Relaxed surfaces of MgCu2I4 (I-42m)

Miller indices refer to the conventional cell with roughly a = 6.0 Å, c = 12.1 Å. A slab's termination, or an adsorbate's site, needn't be the most stable one. Unless it was free, the lattice is the bulk crystal's, which may come from another functional.

A (101) slab (6 Cu, 12 I and 3 Mg atoms), relaxed in r2SCAN+rVV10:
21
Lattice="6.0546 0 0 -3.0273 6.7502 0 0 0 29.3824" pbc="T T F"
I -1.42 3.359 7.054
Cu -0.417 1.611 8.544
I 1.415 6.122 8.465
Mg 3.118 4.072 9.164
I 1.541 1.985 10.073
Cu 0.066 6.694 10.622
I -1.411 4.691 11.368
I 4.671 0.664 12.566
Cu 3.067 5.366 13.328
I 1.462 3.412 13.96
Mg 3.067 1.319 14.691
I -1.565 5.977 15.422
Cu 0.04 4.023 16.055
I 4.671 1.974 16.816
I 1.616 4.698 18.015
Cu 3.094 2.695 18.76
I 1.541 0.654 19.309
Mg 0.09 5.317 20.219
Cu -0.417 1.027 20.838
I 4.442 3.267 20.918
I 1.607 6.03 22.328

A (100) slab (8 Cu, 16 I and 4 Mg atoms), relaxed in r2SCAN+rVV10:
28
Lattice="6.0546 0 0 0 12.0665 0 0 0 26.6065" pbc="T T F"
I 4.483 1.647 7.087
I 1.572 10.42 7.087
Mg 0 0 8.526
Cu 3.473 2.49 9.212
Cu 2.581 9.577 9.212
I 4.647 4.551 10.138
I 1.408 7.515 10.138
I 1.506 1.462 10.378
I 4.548 10.605 10.378
Cu 6.005 3.031 11.756
Mg 3.027 6.033 11.794
Cu 0.05 9.035 11.756
I 4.443 1.558 13.241
I 1.612 10.509 13.241
I 1.416 4.475 13.366
I 4.639 7.591 13.366
Mg 0 0 14.812
Cu 2.978 3.002 14.85
Cu 3.077 9.064 14.85
I 4.534 4.571 16.228
I 1.521 7.495 16.228
I 1.619 1.482 16.468
I 4.435 10.585 16.468
Cu 0.446 3.544 17.395
Cu 5.609 8.523 17.395
Mg 3.027 6.033 18.081
I 1.456 4.386 19.52
I 4.599 7.68 19.52

A (001) slab (6 Cu, 12 I and 3 Mg atoms), relaxed in r2SCAN+rVV10:
21
Lattice="6.0546 0 0 0 6.0546 0 0 0 32.4197" pbc="T T F"
I 4.333 1.376 8.526
I 1.721 4.679 8.526
Cu 0 3.027 8.776
Mg 0 0 10.146
I 1.584 1.613 11.707
I 4.47 4.442 11.707
Cu 3.027 0 13.172
Cu 0 3.027 13.212
I 4.622 1.419 14.676
I 1.432 4.636 14.676
Mg 3.027 3.027 16.21
I 1.432 1.419 17.744
I 4.622 4.636 17.744
Cu 3.027 0 19.247
Cu 0 3.027 19.207
I 4.47 1.613 20.713
I 1.584 4.442 20.713
Mg 0 0 22.273
Cu 0 3.027 23.644
I 1.721 1.376 23.894
I 4.333 4.679 23.894

A (110) slab (8 Cu, 16 I and 4 Mg atoms), relaxed in r2SCAN+rVV10 with the first 14 atoms held:
28
Lattice="7.3979 0 0 -2.4427 6.983 0 0 0 29.4298" pbc="T T F"
I 3.728 2.604 11.441
Cu 3.699 0 11.567
Cu -1.221 3.492 11.567
I -1.193 6.096 11.692
I -0.084 2.531 13.707
Mg 2.478 3.492 13.707
I 2.539 6.227 13.707
I -1.193 6.096 15.723
Cu 3.699 0 15.848
Cu -1.221 3.492 15.848
I 3.728 2.604 15.973
Mg 0 0 17.989
I 0.061 2.735 17.989
I 2.394 6.022 17.989
I 3.701 2.624 7.007
I -1.163 6.075 7.176
Cu 3.386 0.368 7.965
Cu 5.726 3.666 7.965
Mg 7.393 0.004 9.415
I 0.125 2.735 9.467
I 2.415 5.962 9.467
I 3.769 2.575 19.97
Cu -1.153 3.477 20.214
Cu 1.292 6.923 20.214
I -1.197 6.099 20.266
Mg 1.765 3.997 21.183
I -0.118 2.54 22.349
I 2.519 6.255 22.349
